Relaxed structures: amorphous As5Se65Te30

A learned potential made each cell by melting and quenching, and DFT then relaxed it at 0 K.

A cell of the glass, with its volume free (As4Se64Te30), relaxed in r2SCAN+rVV10:
98
Lattice="14.7288 0 0 0 14.7288 0 0 0 14.7288" pbc="T T T"
Te 2.985 2.002 0.151
Se 3.753 5.893 0.256
Se 12.985 5.867 0.677
Se 6.774 1.83 0.885
Te 13.485 9.455 1.121
Se 12.676 0.471 1.229
Se 9.899 9.492 1.274
Te 0.046 4.359 1.661
Se 8.703 12.888 1.675
Te 5.929 11.407 1.836
Se 7.747 8.696 1.899
Se 1.257 9.487 1.942
Se 4.825 13.616 2.009
Te 8.592 0.765 2.304
Se 2.486 2.169 2.642
Se 3.767 5.999 2.554
Te 9.593 3.768 2.696
Se 4.217 9.707 2.855
Se 0.466 1.034 3.195
Se 11.638 0.219 3.409
Se 12.043 3.496 3.517
Se 5.409 4.508 3.474
Se 0.934 7.864 3.545
Se 11.628 7.116 3.61
Se 8.069 7.129 3.678
Se 14.522 11.931 3.786
Se 11.145 12.682 3.841
Te 1.685 13.578 3.998
Te 6.174 14.637 4.138
Te 3.486 10.827 4.991
As 11.913 5.259 5.155
Se 11.118 8.591 5.302
Te 7.385 12.625 5.318
Te 4.404 3.218 5.444
Te 8.674 3.96 5.375
Se 14.318 5.077 5.429
Se 12.837 12.34 5.449
Se 8.647 8.287 5.538
Te 14.508 9.185 5.515
Se 3.953 7.281 5.786
Se 9.295 1.525 6.052
Se 5.539 10.462 6.44
Se 13.104 1.295 6.472
Te 2.806 5.216 6.614
Te 14.521 6.955 7.155
As 1.499 14.268 7.377
Se 10.988 1.435 7.63
Se 14.534 2.528 7.84
Se 0.29 12.216 7.892
Se 3.716 13.553 7.875
Se 6.162 2.129 7.986
Te 4.502 8.621 8.041
Se 8.691 11.223 8.089
Te 6.697 6.323 8.213
Se 1.982 10.51 8.153
Se 8.519 4.36 8.525
Se 10.519 5.596 8.459
Se 9.767 9.177 8.526
Te 3.766 1.979 8.967
Se 6.99 0.2 9.124
Se 11.967 9.675 9.178
Se 0.646 0.878 9.358
As 3.159 11.957 9.743
Se 1.859 7.355 10.007
Te 1.185 4.908 10.138
Se 5.079 10.626 10.14
Se 7.49 7.576 10.241
Te 7.754 12.039 10.342
Se 8.759 0.991 10.497
Se 3.433 3.861 10.72
Se 10.662 6.237 10.759
Se 9.933 13.573 10.765
Se 14.545 12.966 11.109
Se 12.921 6.147 11.246
Te 11.536 10.888 11.418
Se 5.618 6.99 11.643
Te 4.075 14.548 12.045
Te 13.417 3.598 12.255
Se 2.416 7.772 12.338
Se 13.069 14.272 12.349
Se 6.074 2.895 12.402
Se 9.529 9.594 12.36
Se 7.918 4.428 12.576
Te 0.261 10.727 12.561
Se 6.394 13.853 12.9
As 7.569 1.229 13.304
Se 14.348 1.13 13.49
Se 0.497 7.169 13.478
Te 2.827 11.089 13.504
Te 6.514 7.844 13.808
Te 9.523 13.149 13.948
Se 2.704 13.632 14.023
Te 11.469 4.232 14.096
Te 1.619 4.571 14.067
Se 10.531 8.314 14.098
Te 10.651 0.977 14.421
Se 7.768 5.585 14.553
Se 13.595 11.617 14.597

A cell of the glass, with its volume free (As6Se66Te30), relaxed in r2SCAN+rVV10:
102
Lattice="14.7617 0 0 0 14.7617 0 0 0 14.7617" pbc="T T T"
Te 11.165 2.307 0.114
Te 10.77 9.264 0.188
Te 9.691 12.612 0.21
Se 6.426 13.491 0.624
Se 11.174 4.728 1.048
Se 14.165 9.525 0.962
As 14.13 7.194 1.451
Te 8.182 1.656 1.67
Se 2.721 11.951 1.753
Te 7.246 7.847 1.88
Se 4.385 5.695 2.227
Se 3.379 1.774 2.33
Te 2.268 4.134 2.28
Se 13.669 12.437 2.535
Se 10.217 13.566 2.465
Se 13.963 3.181 2.557
Te 12.144 1.038 2.681
Se 8.194 10.097 2.662
Se 6.259 12.646 2.812
Te 7.964 4.088 3.074
Se 1.161 7.242 3.086
Te 0.68 10.713 3.239
Se 12.43 7.126 3.333
Se 10.202 9.407 3.771
As 0.045 14.209 3.792
Se 4.575 13.809 3.982
Se 6.988 6.888 4.364
Se 3.937 9.532 4.419
As 4.861 5.788 4.582
Se 2.193 3.694 4.863
Te 11.367 4.753 4.881
As 14.259 7.349 4.899
Te 14.258 3.821 5.011
Se 1.402 12.68 5.119
Se 12.945 0.102 5.191
Se 7.766 3.159 5.425
As 6.172 0.034 5.514
Se 3.411 7.537 5.497
Se 14.079 9.66 5.49
Se 9.016 13.768 5.468
Te 11.251 12.303 5.698
Se 5.578 2.382 5.801
Se 9.896 10.04 6.006
Te 5.831 10.363 6.047
Se 11.321 3.15 6.847
Se 9.891 6.828 7.203
Te 9.309 0.581 7.428
Se 0.207 0.95 7.458
Se 5.142 13.871 7.478
Se 3.718 4.737 7.642
Se 14.722 5.271 7.881
Te 0.729 13.099 7.936
Se 12.046 7.679 8.059
Te 0.78 8.151 8.059
Se 5.052 9.323 8.191
Se 11.722 12.823 8.185
Se 2.139 1.718 8.498
Se 5.555 5.736 8.612
Te 9.835 4.139 8.701
Se 5.598 0.99 8.934
Se 8.493 10.022 9.023
Se 9.591 13.356 9.044
Te 8.437 7.498 9.251
Te 1.786 4.781 9.492
Te 1.234 10.457 9.673
Se 4.103 10.836 9.694
Se 6.472 4.072 10.039
Se 12.327 6.473 10.016
Se 10.521 2.061 10.134
Se 13.278 10.201 10.137
Te 13.088 2.302 10.243
Se 1.828 7.282 10.248
Se 9.949 10.828 10.722
Te 0.672 13.56 10.823
Te 1.721 1.418 11.039
Se 5.365 14.743 11.022
Se 10.779 7.52 11.527
Se 12.95 13.808 11.583
Se 7.518 14.176 11.814
Te 4.628 4.073 11.917
Se 5.875 7.753 11.865
Se 13.383 3.968 12.138
Te 7.897 11.429 12.256
Te 13.051 11.325 12.351
Se 9.442 4.563 12.494
Te 3.734 9.189 12.52
Se 8.26 2.323 12.659
Se 3.405 12.636 13.037
Se 12.396 8.227 13.25
Se 5.785 5.942 13.277
Se 10.599 14.279 13.436
Te 8.374 8.676 13.635
Se 13.627 2.559 13.979
Se 1.559 6.412 14.006
Se 2.461 4.213 14.097
Te 5.276 11.36 14.195
Se 6.774 2.566 14.412
Se 1.066 0.064 14.508
Se 9.208 5.431 14.585
As 1.49 12.395 14.58
Te 3.399 1.061 14.674
Se 3.194 8.007 14.691

A cell of the glass, with its volume free (As4Se64Te30), relaxed in r2SCAN+rVV10:
98
Lattice="14.7222 0 0 0 14.7222 0 0 0 14.7222" pbc="T T T"
Te 4.531 8.333 0.114
As 0.089 0.657 0.303
Se 9.647 9.307 0.531
Se 9.937 12.708 0.627
Se 8.426 4.001 0.666
Te 10.431 0.474 0.756
Se 8.23 7.491 0.817
Se 1.618 4.076 0.953
Se 11.554 5.857 1.061
Te 1.557 11.707 1.213
Te 0.81 7.703 1.259
Te 7.304 1.534 1.567
Se 14.398 10.047 1.565
Se 5.053 2.9 1.774
Se 1.457 1.92 1.868
Se 6.388 8.536 1.873
Se 5.69 5.105 2.027
Se 13.779 13.99 2.072
Se 2.876 7.998 2.525
Se 5.694 14.144 2.508
Se 11.977 0.58 2.821
Se 9.252 12.131 2.833
Te 12.334 7.278 3.075
Se 11.268 11.103 3.417
Se 2.217 12.352 3.609
Se 10.477 8.851 3.773
Se 9.354 2.578 3.911
Te 4.375 11.129 4.089
Se 0.256 4.619 4.189
Se 4.672 0.431 4.384
Te 2.735 4.159 4.648
Te 5.734 5.962 4.555
Se 8.178 6.867 4.624
Se 10.898 4.087 4.909
Se 9.364 0.636 5.244
Te 1.063 0.764 5.504
Se 13.618 9.049 5.568
Te 6.458 3.354 5.736
Se 13.514 1.857 5.777
Se 3.624 9.442 5.832
Se 8.258 11.611 5.786
Se 13.625 12.97 6.077
Se 5.594 14.105 6.221
Se 14.218 5.424 6.264
Te 10.853 12.205 6.285
Te 9.465 5.565 6.415
Se 0.481 7.547 6.365
Se 2.445 2.581 6.637
Se 7.911 9.561 6.865
Te 7.537 0.916 7.079
As 0.301 11.623 7.413
Te 11.866 9.308 7.575
Se 4.664 10.552 7.698
Te 12.798 0.673 7.956
Te 5.688 4.106 8.307
Te 1.994 13.474 8.345
Te 6.504 6.78 8.605
Se 12.337 6.98 8.739
Se 2.768 5.848 8.899
Te 10.279 13.191 8.872
Te 7.346 10.364 9.232
Se 13.029 2.868 9.285
Te 10.818 4.279 9.441
Se 1.725 7.872 9.352
Se 13.61 11.174 9.442
Te 3.082 11.231 9.569
Se 9.788 10.873 9.883
Se 5.699 14.307 9.857
Se 1.518 4.12 10.038
Se 9.144 2.42 10.088
Te 8.732 6.626 10.077
Te 4.508 1.588 10.8
Se 13.531 7.122 10.764
Te 14.511 13.096 10.944
Se 7.76 14.09 11.114
Se 5.186 5.398 11.263
Se 3.057 8.463 11.303
Se 11.555 0.482 11.783
As 8.115 2.942 12.19
Se 1.278 4.927 12.184
Se 7.235 5.341 12.22
As 11.612 7.168 12.246
Se 13.137 2.233 12.308
Te 2.429 0.532 12.37
Se 11.765 9.555 12.431
Se 1.619 11.748 12.49
Se 1.488 9.348 12.789
Se 5.526 9.746 13.012
Se 9.521 9.985 12.99
Te 12.538 13.189 12.953
Se 7.34 0.037 13.327
Te 4.625 12.356 13.284
Se 9.917 3.548 13.618
Te 3.294 4.33 13.763
Se 13.031 6.267 13.996
Se 6.909 12.694 14.432
Se 3.617 14.569 14.489
Se 13.186 2.372 14.656

A cell of the glass, with its volume free (As6Se66Te30), relaxed in r2SCAN+rVV10:
102
Lattice="14.8235 0 0 0 14.8235 0 0 0 14.8235" pbc="T T T"
Se 0.339 1.705 0.043
Se 11.815 6.997 0.046
Se 2.532 13.853 0.049
Se 8.973 2.184 0.158
Se 0.243 14.088 0.339
Se 2.508 7.845 0.386
Se 4.924 11.002 0.359
Te 10.366 4.454 0.534
Se 8.358 6.056 0.629
Te 6.25 8.775 0.727
Se 7.445 13.938 0.865
Te 12.91 2.268 1.054
Te 0.454 11.043 1.222
Se 4.438 3.888 1.332
Se 0.319 4.955 1.814
Se 4.185 7.97 2.054
Se 10.353 12.029 2.136
Te 11.159 14.481 2.226
Te 5.393 14.747 2.164
Se 13.742 8.065 2.389
Se 7.972 12.243 2.443
Te 6.275 2.539 2.542
Se 7.202 5.604 2.652
Se 9.918 8.737 2.672
Se 13.596 3.691 3.119
Te 13.471 10.837 3.335
Se 2.1 0.589 3.469
As 3.389 3.908 3.526
Se 1.77 5.716 3.451
Se 2.478 13.087 3.492
Te 11.829 7.036 3.587
Se 9.928 3.212 4.068
Se 13.756 13.319 4.233
Te 4.901 11.015 4.313
Te 8.681 9.745 4.636
Te 8.865 5.432 4.657
Te 8.417 1.197 4.825
Se 4.794 5.474 4.795
Se 10.571 14.674 4.755
Se 6.233 8.882 4.896
As 0.889 12.433 5.267
As 3.001 0.668 5.721
Se 12.415 7.916 5.888
Se 7.452 13.269 6.062
Te 13.851 5.163 6.161
Se 5.254 12.335 6.422
Se 2.795 8.147 6.549
Te 2.142 3.003 6.561
Se 5.251 3.999 6.571
Se 11.427 10.888 6.575
Se 14.375 2.622 6.763
Se 1.325 14.195 6.881
Te 11.263 5.147 7.284
Se 14.7 10.317 7.336
Se 10.993 2.601 7.454
As 10.022 9.126 7.48
Se 2.19 10.072 7.707
Se 10.582 12.841 7.728
Se 7.478 0.13 7.816
Se 12.57 14.046 7.825
Se 2.427 6.305 8.023
Se 8.065 10.416 8.226
Te 6.65 8.235 8.278
Se 8.183 4.881 8.682
Te 4.758 5.509 8.681
Se 4.192 0.069 9.343
Se 0.032 3.799 9.376
Se 6.343 13.912 9.605
Se 4.528 2.376 9.657
Se 10.796 2.274 9.763
Te 11.311 8.688 9.796
Te 13.636 10.264 9.757
Se 13.628 13.633 9.911
Te 8.255 2.711 9.99
Se 0.818 1.824 10.391
Te 8.03 6.992 10.438
Te 14.594 7.537 10.792
Se 2.188 8.404 10.939
Se 13.727 0.778 11.23
Te 9.677 13.048 11.22
Se 0.619 4.966 11.487
Se 11.578 5.243 11.532
Te 8.251 9.903 11.464
Se 5.778 10.741 11.596
Se 0.95 11.96 11.631
As 4.138 2.764 12.138
Se 8.54 0.273 12.179
Te 4.549 6.297 12.231
Te 3.044 14.166 12.318
Te 2.362 10.216 12.739
Se 5.929 4.229 12.818
Se 10.938 7.28 12.784
Se 13.446 11.588 12.77
Te 13.378 4.201 12.893
Se 5.089 0.78 12.983
As 10.391 1.514 13.192
Se 6.135 12.098 13.536
Se 8.818 9.664 13.883
Te 10.31 12.169 13.853
Se 2.695 5.868 13.997
Se 11.743 14.477 13.984
Se 13.878 9.855 14.197

A cell of the glass, with its volume free (As4Se64Te30), relaxed in r2SCAN+rVV10:
98
Lattice="14.7218 0 0 0 14.7218 0 0 0 14.7218" pbc="T T T"
Se 13.809 11.726 0.31
Te 12.6 0.849 0.367
Se 13.606 3.219 0.529
Te 7.32 12.042 0.622
Se 8.119 7.379 1.081
Se 1.563 0.469 1.257
Te 9.565 5.326 1.778
Te 13.378 9.732 1.878
Se 12.023 6.284 2.028
Se 2.518 13.246 2.121
Se 7.114 13.932 2.3
As 12.258 3.856 2.422
Te 2.281 8.822 2.488
Te 6.799 2.615 2.631
Te 8.887 9.255 2.64
Te 9.857 0.071 2.766
Se 10.936 12.564 2.758
Te 0.535 5.941 3.19
Se 4.444 9.612 3.411
Se 5.971 4.819 3.6
Se 3.721 3.984 3.734
Se 0.356 10.237 3.662
Se 4.025 13.957 3.745
Se 14.145 0.186 4.229
Se 13.884 3.909 4.153
Te 11.888 1.328 4.662
Se 7.447 12.304 4.686
Te 8.8 7.878 5.036
Se 9.12 2.639 5.152
Se 11.333 7.675 5.481
Se 5.45 7.662 5.633
Se 2.63 14.478 5.582
Te 8.696 14.672 5.574
Te 1.477 6.425 5.697
Te 13.643 12.88 5.672
Se 3.02 4.27 5.886
Se 6.137 0.338 6.032
As 3.472 8.994 6.07
Se 10.647 11.319 6.379
Te 1.791 12.175 6.383
Se 4.436 11.234 6.74
Se 5.809 2.515 6.802
Te 8.223 10.921 6.803
Se 9.45 3.526 7.297
Se 13.048 5.199 7.523
Se 5.898 6.327 7.624
Te 11.542 9.027 7.636
Se 11.722 3.211 7.891
Te 0.482 9.051 7.916
Se 13.403 13.919 8.085
Se 8.179 6.582 8.152
Se 2.873 8.106 8.324
Te 0.455 2.762 8.375
Se 7.743 12.903 8.532
Se 2.15 0.886 8.603
Te 11.111 0.08 8.661
Se 5.312 2.266 9.126
Se 1.785 4.86 9.069
Se 12.42 6.692 9.173
Te 3.96 11.378 9.287
Se 5.802 9.599 9.701
Se 0.168 10.805 9.735
Se 9.743 12.923 9.794
Se 8.502 7.946 10.049
Se 6.709 3.644 10.377
Te 10.442 4.486 10.395
Se 1.873 0.465 10.97
Se 3.965 6.364 11.031
As 2.962 4.147 11.066
Te 7.275 11.072 11.214
Se 5.058 13.999 11.159
Se 14.355 14.653 11.195
Te 8.785 2.38 11.25
As 11.776 10.251 11.277
Se 13.14 2.005 11.438
Se 14.111 9.62 11.604
Se 11.871 12.543 11.938
Se 14.53 5.89 12.115
Te 8.958 6.259 12.085
Se 4.276 12.043 12.269
Se 1.209 4.123 12.728
Se 11.449 1.167 12.786
Se 11.287 7.156 12.808
Se 6.229 0.39 12.861
Se 1.95 12.344 12.881
Se 5.248 6.248 13.053
Se 7.472 9.426 13.236
Te 8.307 13.617 13.315
Se 1.991 8.565 13.38
Se 10.927 9.405 13.379
Te 5.079 8.652 13.854
Se 2.865 1.038 14.115
Te 14.529 7.313 14.216
Se 9.553 4.051 14.391
Se 3.852 3.143 14.565
Se 2.151 10.638 14.556
Te 6.441 3.151 14.694
Te 11.386 12.515 14.657

A cell of the glass, with its volume free (As6Se66Te30), relaxed in r2SCAN+rVV10:
102
Lattice="14.8909 0 0 0 14.8909 0 0 0 14.8909" pbc="T T T"
Se 3.934 4.477 0.651
Te 13.997 1.073 0.757
Se 0.136 7.067 0.869
Se 9.617 10.807 0.883
Se 6.869 12.311 0.926
Te 14.707 4.56 1.064
Se 11.587 1.987 1.281
Se 1.026 11.949 1.471
Se 12.952 9.986 1.797
Te 3.303 10.91 1.761
Te 4.714 13.323 1.76
Se 12.945 7.671 1.928
As 9.644 8.62 1.907
Se 7.248 8.765 1.986
Se 9.062 5.306 2.17
Te 6.584 6.337 2.629
Se 11.873 13.035 2.773
Se 9.826 14.239 2.834
Te 2.922 4.172 2.961
Te 13.663 14.814 3.243
Se 9.126 3.432 3.507
Se 2.717 0.478 3.677
Se 1.06 8.343 3.739
Se 4.963 0.952 4
Te 3.528 7.429 4.133
Se 0.37 12.112 4.426
Te 5.159 3.535 4.521
Se 4.391 9.865 4.939
Se 10.26 10.113 4.898
Se 7.596 11.891 4.883
Se 11.418 6.175 4.971
Se 8.975 13.812 4.965
Se 6.241 6.466 5.101
Te 13.882 5.275 5.308
Te 5.255 12.825 5.457
Te 0.99 10.031 5.732
Te 9.849 4.352 5.824
Se 7.52 2.265 5.974
Se 13.44 9.115 6.028
Te 2.028 14.197 5.995
Se 11.768 0.382 6.16
Se 2.225 4.597 6.31
Te 9.121 8.415 6.325
Te 12.256 11.434 6.379
Te 14.108 1.389 6.727
As 5.208 8.696 6.915
Se 13.274 3.754 7.308
Se 3.317 1.004 7.548
Te 0.855 6.379 7.564
Se 0.097 12.338 7.594
Se 7.3 9.652 7.71
Se 1.717 2.739 7.825
Te 5.572 13.536 8.097
Te 7.222 1.524 8.337
Se 4.782 5.212 8.297
Se 10.667 11.417 8.331
Se 11.082 0.488 8.449
Te 8.841 14.081 8.388
Se 3.713 9.897 8.511
Te 10.976 6.263 9.017
Se 6.81 6.097 9.128
Se 9.141 3.128 9.372
Se 14.221 8.564 9.402
Te 2.901 6.316 9.749
Se 1.1 12 9.689
Se 11.901 8.484 9.771
Te 5.316 10.872 10.188
Te 13.274 3.119 10.533
Se 7.714 4.523 10.619
Se 0.371 0.613 10.73
Te 11.708 12.07 10.877
Se 5.223 0.121 11.02
Se 2.297 4.055 11
Se 12.042 5.233 11.144
Se 14.663 13.253 11.119
Se 0.238 7.426 11.324
Se 5.622 8.7 11.596
Se 9.591 10.881 11.726
Se 11.784 1.341 11.878
As 1.695 9.204 12.101
As 8.459 12.937 12.256
Se 6.877 1.059 12.429
Te 3.543 13.888 12.566
Te 1.899 1.169 12.832
Se 10.13 2.656 12.763
As 5.653 3.08 12.865
Se 1.533 4.7 13.107
Te 8.348 7.797 13.115
Se 14.729 10.211 13.237
Se 14.064 4.026 13.507
Se 6.593 11.94 13.468
Se 2.843 7.837 13.731
Se 4.667 9.333 13.679
Te 12.1 12.827 13.861
Se 0.692 12.284 14.002
Se 6.541 6.234 14.118
Se 9.783 13.787 14.142
Se 7.398 4.034 14.217
Se 11.197 3.68 14.64
As 11.637 10.236 14.614
Se 10.197 7.261 14.736
Se 4.296 2.239 14.78
